Relaxed structures from a DFT study of vanadium (V, which isn't a vacancy) on B's site in BN (F-43m)

They can include metastable forms and reference structures, such as a clean host or a free molecule. Learned potentials proposed many of the starting structures, and made any amorphous part.

A periodic cell (B127N128V, charge -1, net moment 3 μB), relaxed in HSE06:
256
Lattice="-7.1926 7.1926 7.1926 7.1926 -7.1926 7.1926 7.1926 7.1926 -7.1926" pbc="T T T"
N 4.499 4.5 -4.5
N 8.098 4.457 -4.457
N 6.296 6.297 -4.491
N 4.456 8.099 -4.457
B 3.605 3.606 -3.604
B 7.199 3.583 -3.582
B 5.4 5.401 -3.6
B 3.582 7.2 -3.582
N 4.509 2.708 -2.706
N 8.092 2.686 -2.685
N 2.707 4.511 -2.706
N 6.298 4.496 -2.695
N 4.495 6.299 -2.695
N 2.685 8.093 -2.685
B 3.615 1.817 -1.808
B 7.194 1.794 -1.793
B 10.79 1.792 -1.792
B 1.816 3.616 -1.808
B 5.402 3.605 -1.8
B 8.992 3.591 -1.792
B 3.604 5.404 -1.8
B 7.195 5.396 -1.799
B 1.793 7.195 -1.793
B 5.394 7.196 -1.799
B 3.59 8.993 -1.792
N 1.099 1.1 -1.071
N 4.5 0.904 -0.902
N 8.09 0.897 -0.896
N 6.295 2.699 -0.898
N 9.887 2.697 -0.895
N 2.751 2.752 -0.905
N 0.903 4.501 -0.902
N 4.512 4.513 -0.9
N 8.091 4.495 -0.897
N 2.697 6.297 -0.898
N 6.296 6.298 -0.898
N 0.895 8.092 -0.896
N 4.494 8.092 -0.897
N 2.696 9.888 -0.895
B 3.596 0.004 0.003
B 7.191 0 0
B 1.835 1.837 -0.023
B 5.394 1.799 -0.002
B 8.99 1.798 0.003
B 0.003 3.597 0.003
B 3.617 3.619 -0.006
B 7.192 3.597 0.001
B 1.798 5.396 -0.002
B 5.401 5.402 -0.001
B -0.001 7.193 0
B 3.596 7.194 0.001
B 1.796 8.991 0.003
N 4.498 -0.902 0.903
N 8.09 -0.896 0.897
N 2.709 0.899 0.897
N 6.293 0.896 0.897
N 9.884 0.902 0.903
N 0.898 2.71 0.897
N 4.5 2.699 0.896
N 8.09 2.698 0.9
N -0.903 4.5 0.903
N 2.698 4.501 0.896
N 6.294 4.496 0.899
N 0.895 6.294 0.897
N 4.495 6.295 0.899
N -0.898 8.091 0.897
N 2.696 8.091 0.9
N 0.901 9.886 0.903
N 13.33 1.054 1.049
B 3.609 -1.808 1.811
B 7.193 -1.793 1.794
B 10.788 -1.793 1.793
B 1.822 -0.029 1.819
B 5.393 -0.002 1.799
B 8.99 0.002 1.799
B 12.561 0.029 1.819
B -0.03 1.823 1.819
B 3.595 1.793 1.793
B 7.19 1.793 1.794
B 10.774 1.807 1.811
B -1.809 3.61 1.811
B 1.792 3.596 1.793
B 5.392 3.591 1.792
B 8.984 3.602 1.801
B -0.003 5.394 1.799
B 3.589 5.393 1.792
B 7.19 5.395 1.8
B -1.794 7.194 1.794
B 1.792 7.191 1.794
B 5.394 7.191 1.8
B 0.001 8.991 1.799
B 3.6 8.985 1.801
B -1.795 10.789 1.793
B 1.806 10.775 1.811
B 0.028 12.562 1.819
N 4.505 -2.705 2.706
N 8.092 -2.684 2.685
N 2.734 -0.907 2.736
N 6.294 -0.899 2.698
N 9.885 -0.895 2.699
N 0.894 0.895 2.702
N 4.498 0.895 2.699
N 8.089 0.899 2.698
N -0.908 2.735 2.736
N 2.691 2.692 2.693
N 6.291 2.684 2.685
N 9.877 2.705 2.706
N -2.706 4.507 2.706
N 0.894 4.499 2.699
N 4.485 4.486 2.685
N 8.087 4.496 2.697
N -0.9 6.295 2.698
N 2.682 6.292 2.685
N 6.289 6.291 2.696
N -2.685 8.093 2.685
N 0.898 8.09 2.698
N 4.495 8.088 2.697
N -0.896 9.886 2.699
N 2.704 9.879 2.706
B 3.602 -3.604 3.605
B 7.199 -3.577 3.579
B 1.808 -1.809 3.609
B 5.399 -1.8 3.602
B 8.992 -1.79 3.591
B -0.001 0 3.593
B 3.608 -0.007 3.61
B 7.191 0 3.597
B -1.81 1.809 3.609
B 1.79 1.791 3.593
B 5.39 1.79 3.591
B 8.984 1.8 3.602
B -3.605 3.603 3.605
B -0.009 3.609 3.61
B 3.585 3.586 3.588
B 7.184 3.577 3.579
B -1.801 5.4 3.602
B 1.789 5.392 3.591
B 5.379 5.38 3.578
B -3.579 7.2 3.579
B -0.001 7.193 3.597
B 3.576 7.185 3.579
B -1.791 8.994 3.591
B 1.799 8.985 3.602
N 8.103 -4.448 4.449
N 6.28 4.448 4.449
N 4.446 6.281 4.449
N -4.449 8.104 4.449
N 4.499 -4.501 4.502
N 2.704 -2.705 4.507
N 6.296 -2.694 4.496
N 0.901 -0.902 4.499
N 4.505 -0.901 4.507
N 8.09 -0.897 4.496
N -0.904 0.902 4.499
N 2.695 0.894 4.498
N 6.292 0.897 4.496
N -2.707 2.705 4.507
N 0.893 2.696 4.498
N 4.484 2.682 4.487
N 8.086 2.694 4.496
N -4.502 4.501 4.502
N -0.902 4.506 4.507
N 2.681 4.485 4.487
N -2.695 6.298 4.496
N 0.896 6.294 4.496
N -0.898 8.092 4.496
N 2.693 8.088 4.496
B 7.238 -5.345 5.358
B 5.4 -3.599 5.4
B 3.6 -1.801 5.401
B 7.194 -1.798 5.395
B 1.796 -0.003 5.394
B 5.397 -0.003 5.399
B -0.004 1.797 5.394
B 3.587 1.789 5.392
B 7.188 1.797 5.395
B -1.802 3.601 5.401
B 1.788 3.588 5.392
B 5.374 3.576 5.385
B 8.983 3.599 5.4
B 7.145 5.345 5.358
B -3.6 5.401 5.4
B -0.004 5.398 5.399
B 3.575 5.375 5.385
B 5.344 7.147 5.358
B -5.346 7.239 5.358
B -1.799 7.196 5.395
B 1.796 7.19 5.395
N 6.091 6.092 6.122
N 6.3 -4.49 6.297
N 4.495 -2.695 6.298
N 2.696 -0.9 6.296
N 6.295 -0.899 6.297
N 0.894 0.895 6.294
N 4.493 0.896 6.294
N -0.901 2.697 6.296
N 2.679 2.68 6.293
N 6.287 2.691 6.29
N 4.44 4.441 6.287
N -2.697 4.496 6.298
N 0.895 4.494 6.294
N 8.083 4.489 6.297
N -4.491 6.301 6.297
N -0.9 6.296 6.297
N 2.69 6.288 6.29
N 4.488 8.084 6.297
B 5.359 -5.361 7.232
B 3.58 -3.582 7.2
B 1.793 -1.794 7.195
B 5.394 -1.799 7.196
B -0.001 0 7.193
B 3.594 -0.001 7.193
B -1.795 1.794 7.195
B 1.79 1.791 7.191
B 5.392 1.797 7.191
B -3.583 3.582 7.2
B -0.002 3.595 7.193
B 3.573 3.574 7.186
B 7.187 3.595 7.195
B -5.362 5.361 7.232
B -1.8 5.395 7.196
B 1.796 5.393 7.191
B 5.355 5.356 7.17
B 3.594 7.189 7.195
N 4.454 -4.456 8.101
N 2.685 -2.686 8.094
N 0.895 -0.897 8.093
N 4.494 -0.898 8.092
N -0.898 0.897 8.093
N 2.695 0.897 8.092
N -2.687 2.686 8.094
N 0.896 2.696 8.092
N 4.492 2.691 8.089
N -4.457 4.456 8.101
N -0.899 4.495 8.092
N 2.69 4.493 8.089
N 6.292 4.483 8.09
N 4.481 6.293 8.09
N -6.14 6.139 8.242
B 3.59 -1.793 8.994
B 1.796 0.001 8.992
B 0 1.798 8.992
B 3.601 1.799 8.984
B -1.794 3.591 8.994
B 1.798 3.602 8.984
N 2.696 -0.896 9.89
N 0.901 0.902 9.889
N -0.897 2.697 9.89
N 2.705 2.706 9.877
B 1.792 -1.793 10.796
B -0.001 0 10.794
B -1.794 1.793 10.796
B 1.812 1.813 10.771
N 0.892 -0.893 11.693
N -0.894 0.893 11.693
V -0.001 0 14.308

A periodic cell (B127N128V, charge +1, net moment 1 μB), relaxed in DD-r2SCAN (22.4% exact exchange):
256
Lattice="-7.1836 7.1836 7.1836 7.1836 -7.1836 7.1836 7.1836 7.1836 -7.1836" pbc="T T T"
V 7.182 7.184 -7.183
B 7.187 5.337 -5.33
B 5.336 7.188 -5.33
N 4.488 4.489 -4.488
N 8.083 4.461 -4.458
N 6.282 6.283 -4.476
N 4.46 8.084 -4.458
B 3.591 3.592 -3.592
B 7.182 3.575 -3.573
B 5.38 5.382 -3.578
B 3.574 7.183 -3.573
N 4.493 2.696 -2.696
N 8.079 2.686 -2.685
N 2.695 4.494 -2.696
N 6.284 4.487 -2.688
N 4.485 6.285 -2.687
N 2.685 8.081 -2.685
B 7.182 1.791 -1.791
B 10.766 1.801 -1.801
B 5.389 3.592 -1.792
B 8.976 3.589 -1.792
B 3.591 5.39 -1.792
B 7.182 5.386 -1.79
B 1.79 7.183 -1.791
B 5.385 7.183 -1.79
B 3.588 8.978 -1.792
N 4.489 0.898 -0.899
N 8.08 0.896 -0.896
N 2.715 2.716 -0.902
N 6.284 2.692 -0.896
N 9.875 2.694 -0.897
N 4.493 4.495 -0.896
N 8.08 4.489 -0.897
N 2.691 6.285 -0.896
N 6.285 6.286 -0.896
N 0.895 8.081 -0.896
N 4.488 8.081 -0.897
N 2.693 9.876 -0.897
B 3.6 0 0
B 7.182 0 0
B 10.765 0 0
B 1.839 1.84 -0.004
B 5.389 1.796 0.001
B 8.976 1.796 0
B -0.001 3.601 0
B 3.604 3.605 0.001
B 7.183 3.591 0
B 1.794 5.39 0.001
B 5.389 5.39 0.001
B -0.001 7.184 0
B 3.589 7.184 0
B 1.794 8.977 0
B -0.001 10.767 0
N 4.489 -0.898 0.9
N 8.08 -0.896 0.897
N 11.67 -0.897 0.899
N 2.695 0.897 0.899
N 6.285 0.896 0.897
N 9.876 0.898 0.9
N 0.896 2.696 0.899
N 4.49 2.694 0.898
N 8.081 2.692 0.897
N -0.899 4.491 0.9
N 2.693 4.491 0.898
N 6.285 4.489 0.897
N 0.895 6.286 0.897
N 4.488 6.286 0.897
N -0.897 8.081 0.897
N 2.691 8.082 0.897
N 0.897 9.877 0.9
N -0.898 11.671 0.899
N 1.014 -1.015 1.041
N -1.016 1.015 1.041
B 3.606 -1.801 1.805
B 7.182 -1.791 1.792
B 10.766 -1.801 1.802
B 5.39 0.001 1.797
B 8.975 -0.001 1.797
B 3.599 1.801 1.802
B 7.183 1.791 1.792
B 10.759 1.801 1.805
B -1.802 3.607 1.805
B 1.8 3.6 1.802
B 5.389 3.589 1.792
B 8.976 3.592 1.793
B 0 5.391 1.797
B 3.588 5.39 1.792
B 7.183 5.386 1.791
B -1.793 7.183 1.792
B 1.79 7.184 1.792
B 5.385 7.184 1.791
B -0.002 8.977 1.797
B 3.591 8.977 1.793
B -1.802 10.767 1.802
B 1.8 10.76 1.805
B 1.845 -0.004 1.854
B -0.005 1.846 1.853
N 4.493 -2.696 2.697
N 8.079 -2.686 2.686
N 2.721 -0.901 2.726
N 6.285 -0.897 2.694
N 9.874 -0.898 2.696
N 0.9 0.901 2.707
N 4.491 0.898 2.696
N 8.08 0.897 2.694
N -0.902 2.722 2.726
N 2.693 2.694 2.696
N 6.286 2.686 2.686
N 9.872 2.696 2.697
N -2.697 4.494 2.697
N 0.897 4.492 2.696
N 4.485 4.487 2.687
N 8.081 4.487 2.688
N -0.898 6.286 2.694
N 2.685 6.287 2.686
N 6.283 6.284 2.689
N -2.687 8.081 2.686
N 0.895 8.082 2.694
N 4.485 8.082 2.688
N -0.899 9.875 2.696
N 2.695 9.873 2.697
B 3.591 -3.592 3.593
B 7.182 -3.575 3.574
B 1.802 -1.803 3.612
B 5.39 -1.793 3.594
B 8.976 -1.793 3.59
B -0.001 0 3.608
B 3.607 0.001 3.61
B 7.183 0 3.592
B -1.804 1.803 3.612
B 1.801 1.802 3.605
B 5.389 1.793 3.59
B 8.975 1.793 3.594
B -3.593 3.592 3.593
B 0 3.608 3.61
B 3.59 3.591 3.591
B 7.183 3.575 3.574
B -1.794 5.391 3.594
B 1.792 5.39 3.59
B 5.379 5.381 3.572
B -0.001 7.184 3.592
B 3.574 7.184 3.574
B -1.794 8.977 3.59
B 1.792 8.977 3.594
N 4.488 -4.489 4.488
N 2.696 -2.697 4.497
N 6.285 -2.691 4.488
N 0.898 -0.899 4.495
N 4.497 -0.897 4.499
N 8.079 -0.898 4.491
N -0.9 0.899 4.495
N 2.696 0.899 4.496
N 6.286 0.898 4.491
N -2.698 2.697 4.497
N 0.898 2.697 4.496
N 4.487 2.689 4.488
N 8.08 2.691 4.488
N -0.898 4.498 4.498
N 2.688 4.488 4.488
N 6.282 4.461 4.458
N -2.692 6.286 4.488
N 0.897 6.287 4.491
N 4.46 6.283 4.458
N -0.899 8.08 4.491
N 2.69 8.082 4.488
B 7.178 5.337 5.331
B 5.336 7.179 5.331
B 5.382 -3.584 5.382
B 8.983 -3.576 5.38
B 3.593 -1.794 5.392
B 7.182 -1.793 5.387
B 1.796 0.001 5.393
B 5.391 0 5.392
B 0 1.797 5.393
B 3.591 1.794 5.392
B 7.183 1.793 5.387
B -1.795 3.594 5.392
B 1.793 3.592 5.392
B 5.382 3.576 5.38
B 8.983 3.584 5.382
B -3.585 5.383 5.382
B -0.001 5.392 5.392
B 3.575 5.383 5.38
B -1.794 7.183 5.387
B 1.792 7.184 5.387
B -3.577 8.984 5.38
N 6.168 6.169 6.143
N 6.285 -4.488 6.285
N 4.488 -2.692 6.286
N 8.081 -2.693 6.285
N 2.693 -0.897 6.287
N 6.286 -0.898 6.287
N 0.896 0.897 6.288
N 4.49 0.898 6.288
N -0.899 2.695 6.287
N 2.688 2.689 6.288
N 6.284 2.693 6.285
N -2.693 4.49 6.286
N 0.897 4.492 6.288
N 4.467 4.468 6.282
N 8.079 4.488 6.285
N -4.489 6.287 6.285
N -0.899 6.288 6.287
N 2.692 6.285 6.285
N 4.486 8.081 6.285
B 5.342 -5.343 7.188
B 3.578 -3.579 7.183
B 1.792 -1.794 7.184
B 5.387 -1.793 7.184
B -0.001 0 7.184
B 3.592 0 7.184
B -1.795 1.794 7.184
B 1.792 1.794 7.184
B 5.387 1.793 7.184
B -3.58 3.579 7.183
B -0.001 3.593 7.184
B 3.578 3.579 7.184
B -5.344 5.343 7.188
B 5.342 5.343 7.18
B -1.794 5.388 7.184
B 1.792 5.388 7.184
N 4.467 -4.468 8.086
N 2.688 -2.689 8.08
N 0.896 -0.897 8.08
N 4.49 -0.898 8.08
N -0.898 0.897 8.08
N 2.693 0.897 8.081
N -2.69 2.689 8.08
N 0.896 2.695 8.081
N 4.488 2.692 8.081
N -4.469 4.468 8.086
N -0.899 4.492 8.08
N 2.691 4.489 8.081
B 3.591 -1.794 8.976
B 1.796 -0.001 8.974
B -0.002 1.797 8.974
B 3.593 1.794 8.976
B -1.795 3.592 8.976
B 1.793 3.594 8.976
N 2.696 -0.899 9.872
N 0.898 0.899 9.872
N -0.9 2.697 9.872
N 2.696 2.697 9.871
B 1.801 -1.802 10.762
B -0.001 0 10.76
B 3.607 -0.001 10.758
B -1.803 1.802 10.762
B 1.802 1.803 10.756
N 2.721 0.901 11.642
N 0.899 2.722 11.642
N 2.693 -2.694 11.672
N 0.9 -0.901 11.661
N -0.902 0.901 11.661
B 1.845 0.004 12.514
B 0.003 1.846 12.514
N 1.014 1.014 13.327

A periodic cell (B127N128V, net moment 2 μB), relaxed in DD-r2SCAN (22.4% exact exchange):
256
Lattice="-7.1836 7.1836 7.1836 7.1836 -7.1836 7.1836 7.1836 7.1836 -7.1836" pbc="T T T"
B 7.209 5.344 -5.344
B 5.343 7.21 -5.344
N 4.492 4.493 -4.492
N 8.088 4.453 -4.452
N 6.287 6.288 -4.485
N 4.452 8.089 -4.452
B 3.596 3.597 -3.597
B 7.187 3.576 -3.575
B 5.388 5.389 -3.59
B 3.574 7.188 -3.575
N 4.499 2.7 -2.7
N 8.081 2.684 -2.683
N 2.699 4.5 -2.7
N 6.287 4.489 -2.691
N 4.488 6.288 -2.691
N 2.682 8.082 -2.683
B 3.609 1.807 -1.806
B 7.184 1.792 -1.791
B 10.772 1.795 -1.794
B 1.806 3.61 -1.806
B 5.392 3.596 -1.796
B 8.979 3.588 -1.79
B 3.595 5.393 -1.796
B 7.184 5.388 -1.794
B 1.79 7.185 -1.791
B 5.386 7.185 -1.794
B 3.586 8.98 -1.79
B 1.794 10.774 -1.794
N 1.047 1.048 -1.048
N 4.492 0.9 -0.9
N 8.08 0.896 -0.895
N 11.668 0.895 -0.895
N 2.73 2.731 -0.905
N 6.286 2.694 -0.897
N 9.874 2.694 -0.895
N 0.899 4.493 -0.9
N 4.499 4.5 -0.898
N 8.08 4.49 -0.896
N 2.693 6.287 -0.897
N 6.287 6.288 -0.897
N 0.895 8.081 -0.895
N 4.489 8.081 -0.896
N 2.693 9.875 -0.895
N 0.894 11.669 -0.895
V -0.001 0 0.001
B 3.595 0 0
B 7.182 0 0
B 10.77 0 0
B 1.838 1.839 -0.026
B 5.388 1.796 -0.001
B 8.977 1.796 0.002
B -0.001 3.596 0
B 3.607 3.608 -0.004
B 7.182 3.592 0
B 1.795 5.389 -0.001
B 5.391 5.392 -0.001
B -0.001 7.184 0
B 3.591 7.184 0
B 1.795 8.978 0.002
B -0.001 10.771 0
N 4.492 -0.9 0.901
N 8.08 -0.896 0.896
N 11.668 -0.895 0.896
N 2.697 0.895 0.896
N 6.285 0.896 0.896
N 9.873 0.9 0.901
N 0.894 2.698 0.896
N 4.491 2.694 0.896
N 8.079 2.694 0.898
N -0.902 4.493 0.901
N 2.693 4.492 0.896
N 6.285 4.49 0.897
N 0.895 6.286 0.896
N 4.489 6.286 0.897
N -0.897 8.081 0.896
N 2.693 8.081 0.898
N 0.899 9.874 0.901
N -0.897 11.669 0.896
N 1.047 -1.048 1.049
N -1.049 1.048 1.049
B 3.609 -1.807 1.807
B 7.184 -1.792 1.792
B 10.772 -1.795 1.795
B 1.838 -0.027 1.84
B 5.388 -0.001 1.797
B 8.977 0.001 1.797
B -0.028 1.839 1.84
B 3.593 1.795 1.795
B 7.181 1.792 1.792
B 10.756 1.807 1.807
B -1.808 3.61 1.807
B 1.794 3.594 1.795
B 5.386 3.587 1.791
B 8.973 3.596 1.797
B -0.002 5.389 1.797
B 3.586 5.387 1.791
B 7.181 5.388 1.795
B -1.793 7.185 1.792
B 1.79 7.183 1.792
B 5.386 7.183 1.795
B 0 8.978 1.797
B 3.595 8.974 1.797
B -1.796 10.774 1.795
B 1.806 10.757 1.807
N 4.499 -2.7 2.701
N 8.081 -2.684 2.684
N 2.73 -0.905 2.731
N 6.286 -0.897 2.694
N 9.874 -0.896 2.695
N 0.894 0.895 2.699
N 4.491 0.896 2.695
N 8.079 0.897 2.694
N -0.906 2.731 2.731
N 2.69 2.691 2.691
N 6.284 2.684 2.684
N 9.866 2.7 2.701
N -2.701 4.5 2.701
N 0.894 4.492 2.695
N 4.482 4.483 2.684
N 8.078 4.489 2.692
N -0.899 6.287 2.694
N 2.682 6.285 2.684
N 6.282 6.283 2.691
N -2.685 8.082 2.684
N 0.896 8.081 2.694
N 4.488 8.079 2.692
N -0.897 9.875 2.695
N 2.699 9.868 2.701
B 3.596 -3.597 3.598
B 7.187 -3.576 3.576
B 1.806 -1.807 3.61
B 5.392 -1.796 3.597
B 8.979 -1.79 3.588
B -0.001 0 3.596
B 3.607 -0.004 3.608
B 7.182 0 3.592
B -1.808 1.807 3.61
B 1.794 1.795 3.594
B 5.386 1.79 3.588
B 8.973 1.796 3.597
B -3.598 3.597 3.598
B -0.005 3.608 3.608
B 3.585 3.586 3.587
B 7.178 3.576 3.576
B -1.797 5.393 3.597
B 1.789 5.387 3.588
B 5.376 5.377 3.574
B -3.577 7.188 3.576
B -0.001 7.184 3.592
B 3.574 7.179 3.576
B -1.792 8.98 3.588
B 1.795 8.974 3.597
N 4.492 -4.493 4.493
N 8.088 -4.453 4.453
N 2.699 -2.7 4.5
N 6.287 -2.691 4.49
N 0.899 -0.9 4.493
N 4.499 -0.898 4.501
N 8.08 -0.897 4.49
N -0.902 0.9 4.493
N 2.693 0.896 4.493
N 6.285 0.897 4.49
N -2.701 2.7 4.5
N 0.894 2.694 4.493
N 4.482 2.684 4.484
N 8.078 2.691 4.49
N -4.494 4.493 4.493
N -0.9 4.5 4.501
N 2.683 4.483 4.484
N 6.277 4.453 4.453
N -2.692 6.288 4.49
N 0.896 6.286 4.49
N 4.452 6.278 4.453
N -4.454 8.089 4.453
N -0.898 8.081 4.49
N 2.69 8.079 4.49
B 7.209 -5.344 5.345
B 7.156 5.344 5.345
B -5.346 7.21 5.345
B 5.343 7.157 5.345
B 5.388 -3.59 5.389
B 3.595 -1.796 5.394
B 7.184 -1.794 5.388
B 1.795 -0.001 5.39
B 5.391 -0.001 5.393
B -0.002 1.796 5.39
B 3.586 1.79 5.388
B 7.181 1.794 5.388
B -1.797 3.596 5.394
B 1.789 3.587 5.388
B 5.376 3.574 5.377
B -3.591 5.389 5.389
B -0.002 5.392 5.393
B 3.573 5.377 5.377
B -1.795 7.185 5.388
B 1.793 7.183 5.388
N 6.134 6.135 6.136
N 6.287 -4.486 6.289
N 4.488 -2.691 6.289
N 2.693 -0.897 6.287
N 6.287 -0.898 6.288
N 0.895 0.896 6.286
N 4.489 0.897 6.287
N -0.899 2.694 6.287
N 2.682 2.684 6.286
N 6.282 2.691 6.284
N -2.692 4.489 6.289
N 0.896 4.49 6.287
N 4.452 4.453 6.279
N -4.487 6.288 6.289
N -0.899 6.288 6.288
N 2.689 6.283 6.284
B 5.343 -5.344 7.211
B 3.574 -3.576 7.188
B 1.79 -1.792 7.185
B 5.386 -1.794 7.185
B -0.001 0 7.184
B 3.591 0 7.184
B -1.793 1.792 7.185
B 1.79 1.792 7.183
B 5.386 1.794 7.183
B -3.577 3.576 7.188
B -0.001 3.592 7.184
B 3.574 3.576 7.18
B -5.345 5.344 7.211
B 5.343 5.344 7.157
B -1.795 5.388 7.185
B 1.793 5.388 7.183
N 4.452 -4.453 8.089
N 2.682 -2.684 8.082
N 0.895 -0.896 8.082
N 4.489 -0.897 8.082
N -0.897 0.896 8.082
N 2.693 0.897 8.081
N -2.685 2.684 8.082
N 0.896 2.694 8.081
N 4.488 2.691 8.08
N -4.454 4.453 8.089
N -0.898 4.49 8.082
N 2.69 4.489 8.08
B 3.586 -1.79 8.98
B 1.795 0.001 8.978
B 0 1.796 8.978
B 3.595 1.796 8.975
B -1.792 3.588 8.98
B 1.795 3.596 8.974
N 2.693 -0.895 9.875
N 0.899 0.9 9.875
N -0.897 2.694 9.875
N 2.699 2.7 9.868
B 1.794 -1.795 10.774
B -0.001 0 10.772
B -1.796 1.795 10.774
B 1.806 1.807 10.758
N 0.894 -0.895 11.67
N -0.897 0.895 11.67
